Relaxed structures from a DFT study of the etch step CHF3(g) → CHF2 (on 1 Rh) + F (on 1 Rh) (CHF3 breaking its C-F bond) on bare Rh(111)

They can include metastable forms and reference structures, such as a clean host or a free molecule. Learned potentials proposed many of the starting structures, and made any amorphous part.

A slab (CF3HRh64, net moment 0.5 μB), relaxed in r2SCAN+rVV10 with the first 32 atoms held:
69
Lattice="10.7142 0 0 -5.3571 9.2788 0 0 0 25" pbc="T T F"
Rh 0 1.546 6
Rh 2.679 1.546 6
Rh 5.357 1.546 6
Rh 8.036 1.546 6
Rh -1.339 3.866 6
Rh 1.339 3.866 6
Rh 4.018 3.866 6
Rh 6.696 3.866 6
Rh -2.679 6.186 6
Rh 0 6.186 6
Rh 2.679 6.186 6
Rh 5.357 6.186 6
Rh -4.018 8.506 6
Rh -1.339 8.506 6
Rh 1.339 8.506 6
Rh 4.018 8.506 6
Rh 1.339 0.773 8.187
Rh 4.018 0.773 8.187
Rh 6.696 0.773 8.187
Rh 9.375 0.773 8.187
Rh 0 3.093 8.187
Rh 2.679 3.093 8.187
Rh 5.357 3.093 8.187
Rh 8.036 3.093 8.187
Rh -1.339 5.413 8.187
Rh 1.339 5.413 8.187
Rh 4.018 5.413 8.187
Rh 6.696 5.413 8.187
Rh -2.679 7.732 8.187
Rh 0 7.732 8.187
Rh 2.679 7.732 8.187
Rh 5.357 7.732 8.187
Rh 0 0 10.341
Rh 2.679 0 10.342
Rh 5.355 -0.001 10.342
Rh 8.037 0.001 10.338
Rh -1.339 2.319 10.341
Rh 1.339 2.319 10.341
Rh 4.018 2.32 10.342
Rh 6.697 2.319 10.341
Rh -2.678 4.639 10.341
Rh 0 4.639 10.341
Rh 2.678 4.639 10.342
Rh 5.357 4.639 10.341
Rh -4.018 6.959 10.341
Rh -1.339 6.959 10.343
Rh 1.338 6.958 10.342
Rh 4.017 6.959 10.341
Rh 0 1.546 12.5
Rh 2.679 1.548 12.5
Rh 5.358 1.547 12.501
Rh 8.036 1.546 12.5
Rh -1.34 3.865 12.499
Rh 1.341 3.865 12.5
Rh 4.018 3.866 12.501
Rh 6.696 3.865 12.5
Rh -2.683 6.184 12.497
Rh 0.002 6.183 12.505
Rh 2.68 6.186 12.501
Rh 5.356 6.186 12.5
Rh -4.02 8.505 12.5
Rh -1.34 8.508 12.504
Rh 1.344 8.508 12.494
Rh 4.017 8.506 12.5
H 0.738 8.143 15.27
F -0.168 6.364 15.477
F -1.254 8.248 15.49
C -0.085 7.665 15.809
F 0.079 7.751 17.127

A slab (CF3HRh64, net moment 0.5 μB), relaxed in r2SCAN+rVV10 with the first 32 atoms held:
69
Lattice="10.7142 0 0 -5.3571 9.2788 0 0 0 25" pbc="T T F"
Rh 0 1.546 6
Rh 2.679 1.546 6
Rh 5.357 1.546 6
Rh 8.036 1.546 6
Rh -1.339 3.866 6
Rh 1.339 3.866 6
Rh 4.018 3.866 6
Rh 6.696 3.866 6
Rh -2.679 6.186 6
Rh 0 6.186 6
Rh 2.679 6.186 6
Rh 5.357 6.186 6
Rh -4.018 8.506 6
Rh -1.339 8.506 6
Rh 1.339 8.506 6
Rh 4.018 8.506 6
Rh 1.339 0.773 8.187
Rh 4.018 0.773 8.187
Rh 6.696 0.773 8.187
Rh 9.375 0.773 8.187
Rh 0 3.093 8.187
Rh 2.679 3.093 8.187
Rh 5.357 3.093 8.187
Rh 8.036 3.093 8.187
Rh -1.339 5.413 8.187
Rh 1.339 5.413 8.187
Rh 4.018 5.413 8.187
Rh 6.696 5.413 8.187
Rh -2.679 7.732 8.187
Rh 0 7.732 8.187
Rh 2.679 7.732 8.187
Rh 5.357 7.732 8.187
Rh 0.001 -0.001 10.342
Rh 5.356 0 10.342
Rh 8.036 0 10.341
Rh -1.34 2.32 10.341
Rh 1.338 2.32 10.339
Rh 4.019 2.32 10.339
Rh 6.697 2.32 10.341
Rh -2.679 4.639 10.341
Rh 0 4.639 10.341
Rh 2.679 4.639 10.341
Rh 5.357 4.639 10.341
Rh -4.018 6.959 10.342
Rh -1.339 6.959 10.342
Rh 1.339 6.959 10.342
Rh 4.018 6.959 10.341
Rh -2.679 9.277 10.343
Rh 0 1.548 12.5
Rh 5.357 1.548 12.5
Rh 8.036 1.547 12.5
Rh 2.679 1.551 12.493
Rh -1.339 3.865 12.501
Rh 1.339 3.865 12.501
Rh 4.017 3.865 12.501
Rh 6.696 3.866 12.501
Rh -2.678 6.183 12.498
Rh 0.001 6.184 12.5
Rh 2.678 6.185 12.501
Rh 5.355 6.184 12.499
Rh -4.021 8.505 12.505
Rh -1.336 8.505 12.505
Rh 1.341 8.506 12.5
Rh 4.016 8.506 12.5
H 2.63 0.981 15.239
F -3.782 8.567 15.473
F -1.608 8.615 15.509
C 2.642 0.04 15.8
F 2.615 0.255 17.114

A slab (CF3HRh64, net moment 0.5 μB), relaxed in r2SCAN+rVV10 with the first 32 atoms held:
69
Lattice="10.7142 0 0 -5.3571 9.2788 0 0 0 25" pbc="T T F"
Rh 0 1.546 6
Rh 2.679 1.546 6
Rh 5.357 1.546 6
Rh 8.036 1.546 6
Rh -1.339 3.866 6
Rh 1.339 3.866 6
Rh 4.018 3.866 6
Rh 6.696 3.866 6
Rh -2.679 6.186 6
Rh 0 6.186 6
Rh 2.679 6.186 6
Rh 5.357 6.186 6
Rh -4.018 8.506 6
Rh -1.339 8.506 6
Rh 1.339 8.506 6
Rh 4.018 8.506 6
Rh 1.339 0.773 8.187
Rh 4.018 0.773 8.187
Rh 6.696 0.773 8.187
Rh 9.375 0.773 8.187
Rh 0 3.093 8.187
Rh 2.679 3.093 8.187
Rh 5.357 3.093 8.187
Rh 8.036 3.093 8.187
Rh -1.339 5.413 8.187
Rh 1.339 5.413 8.187
Rh 4.018 5.413 8.187
Rh 6.696 5.413 8.187
Rh -2.679 7.732 8.187
Rh 0 7.732 8.187
Rh 2.679 7.732 8.187
Rh 5.357 7.732 8.187
Rh 0 0 10.341
Rh 2.679 0 10.341
Rh 5.357 0 10.341
Rh 8.036 0 10.341
Rh -1.339 2.318 10.338
Rh 1.339 2.321 10.343
Rh 4.018 2.32 10.341
Rh 6.696 2.319 10.342
Rh -2.68 4.64 10.338
Rh 0.001 4.64 10.342
Rh 2.677 4.639 10.343
Rh 5.357 4.639 10.341
Rh -4.018 6.96 10.341
Rh -1.339 6.959 10.342
Rh 1.338 6.958 10.343
Rh 4.018 6.959 10.341
Rh -0.002 1.546 12.5
Rh 2.679 1.545 12.499
Rh 5.358 1.547 12.501
Rh 8.037 1.547 12.501
Rh -1.345 3.863 12.491
Rh 1.341 3.864 12.506
Rh 4.021 3.866 12.5
Rh 6.698 3.866 12.502
Rh -2.68 6.185 12.499
Rh -0.001 6.189 12.505
Rh 2.681 6.187 12.5
Rh 5.358 6.186 12.501
Rh -4.018 8.506 12.5
Rh -1.34 8.507 12.5
Rh 1.34 8.508 12.5
Rh 4.018 8.506 12.501
H -0.943 4.086 15.241
F 1.05 4.004 15.479
F -0.062 5.873 15.494
C -0.13 4.565 15.798
F -0.306 4.449 17.113
